Relaxed surfaces of CuAlTeS (I212121)

Miller indices refer to the conventional cell with roughly a = 5.7 Å, b = 5.7 Å, c = 11.1 Å. A slab's termination, or an adsorbate's site, needn't be the most stable one. Unless it was free, the lattice is the bulk crystal's, which may come from another functional.

A (101) slab (6 Al, 6 Cu, 6 S and 6 Te atoms), relaxed in r2SCAN with the first 10 atoms held:
24
Lattice="5.676 0 0 2.838 6.2815 0 0 0 28.649" pbc="T T F"
S 2.838 4.393 11.375
Cu 4.257 6.08 12.202
Te 5.747 1.932 12.714
Cu 7.095 4.066 13.225
S 5.676 5.753 14.052
Al 4.257 1.183 14.689
Te 2.767 3.22 15.25
Al 4.257 5.257 15.81
S 5.676 0.687 16.447
Cu 1.419 2.374 17.274
Te 8.166 5.556 7.14
Cu 4.284 4.239 8.058
Cu 0.834 0.974 8.571
S 5.767 3.096 9.12
Al 7.262 4.88 9.477
Te 2.792 0.567 10.129
Al 4.207 2.664 10.77
Te 5.746 4.555 17.797
Cu 4.559 0.249 18.48
S 2.945 1.929 18.945
Al 4.191 3.744 19.741
Al 0.98 1.572 19.99
Te 2.726 5.661 20.69
S 5.693 3.09 21.223

A (102) slab (12 Al, 12 Cu, 12 S and 12 Te atoms), relaxed in r2SCAN:
48
Lattice="5.676 0 0 0 15.966 0 0 0 24.6234" pbc="T T F"
Te 0.038 6.986 6.931
Te 5.607 14.889 6.936
S 0.06 11.135 7.204
S 5.668 3.233 7.558
Cu 0.773 1.135 7.762
Al 0.84 9.26 7.897
Cu 1.212 12.938 7.957
Al 0.981 5.057 8.392
Cu 4.458 11.124 9.085
Al 4.461 14.834 9.204
Te 2.796 0.916 9.297
Al 4.218 3.037 9.279
S 3.026 5.047 9.34
Cu 4.619 6.796 9.287
Te 2.988 8.953 9.309
S 2.986 13.007 9.358
Cu 1.432 5.168 11.021
Al 1.503 13.166 11.1
S 0.055 14.949 11.198
S 0.135 7.138 11.313
Te 0.105 2.987 11.353
Te 0.003 11.018 11.375
Cu 1.532 0.809 11.534
Al 1.569 8.963 11.481
Al 4.407 7.128 13.143
Cu 4.37 15.282 13.09
Te 2.841 5.073 13.249
S 2.973 8.952 13.311
Te 2.943 13.104 13.271
S 2.893 1.141 13.426
Al 4.341 2.924 13.523
Cu 4.27 10.923 13.603
S 0.148 3.083 15.266
Te 0.15 7.137 15.314
Cu 1.781 9.295 15.337
S 0.188 11.044 15.284
Al 1.38 13.053 15.345
Te 5.634 15.175 15.326
Al 1.623 1.257 15.42
Cu 1.62 4.967 15.538
Al 3.819 11.033 16.232
Cu 4.05 3.153 16.666
Al 3.678 6.83 16.726
Cu 3.611 14.955 16.861
S 2.83 12.857 17.065
S 2.898 4.956 17.419
Te 2.769 1.201 17.687
Te 2.876 9.105 17.692

A (110) slab (6 Al, 6 Cu, 6 S and 6 Te atoms), relaxed in r2SCAN with the first 8 atoms held:
24
Lattice="6.8929 0 0 -2.2085 6.5295 0 0 0 24.4113" pbc="T T F"
Te 2.889 4.027 11.148
Te 0.606 0.844 11.249
Cu 3.105 1.462 11.198
Al -1.534 4.79 11.198
Cu 6.109 1.774 13.207
S -0.498 4.11 13.151
Al 1.646 4.975 13.207
S 3.987 0.754 13.263
Te 2.984 4.158 6.666
Te 0.565 0.852 7.045
Cu 5.017 4.98 7.875
Al 2.648 2.06 7.991
Cu 1.781 4.576 8.879
Al 6.173 1.669 9.137
S 4.063 0.78 9.208
S -0.508 3.979 9.317
Te 0.514 0.639 15.212
Al 2.933 1.521 15.161
Te 2.938 4.1 15.28
Cu -1.368 4.503 15.304
Al 5.875 2.111 16.628
Cu 1.19 5.225 16.761
S 3.992 0.925 17.054
S -0.618 4.099 17.411

A (011) slab (6 Al, 6 Cu, 6 S and 6 Te atoms), relaxed in r2SCAN with the first 10 atoms held:
24
Lattice="5.6887 0 0 -2.8444 6.2786 0 0 0 29.0019" pbc="T T F"
Cu 0 4.562 11.746
Te 4.267 2.462 12.193
Al 0 0.395 12.816
S 1.501 4.928 13.522
Al 2.844 3.183 14.228
Te 1.422 1.115 14.851
Cu 0 5.294 15.298
S -1.501 3.645 16.054
Cu 0 1.997 16.809
Te 1.422 6.175 17.256
Te -1.511 5.088 6.94
Al -0.569 3.213 8.321
S 4.269 1.177 8.512
Al 2.91 5.835 9.067
Te 1.459 3.734 9.777
Cu 2.792 1.575 10.264
S -1.508 6.196 10.989
Al 2.924 4.173 17.918
S 1.551 2.399 18.48
Al 2.853 0.676 19.313
Cu -0.193 2.355 19.85
Te -1.287 4.781 20.017
Cu 2.58 6.189 20.765
S 3.935 1.373 21.122
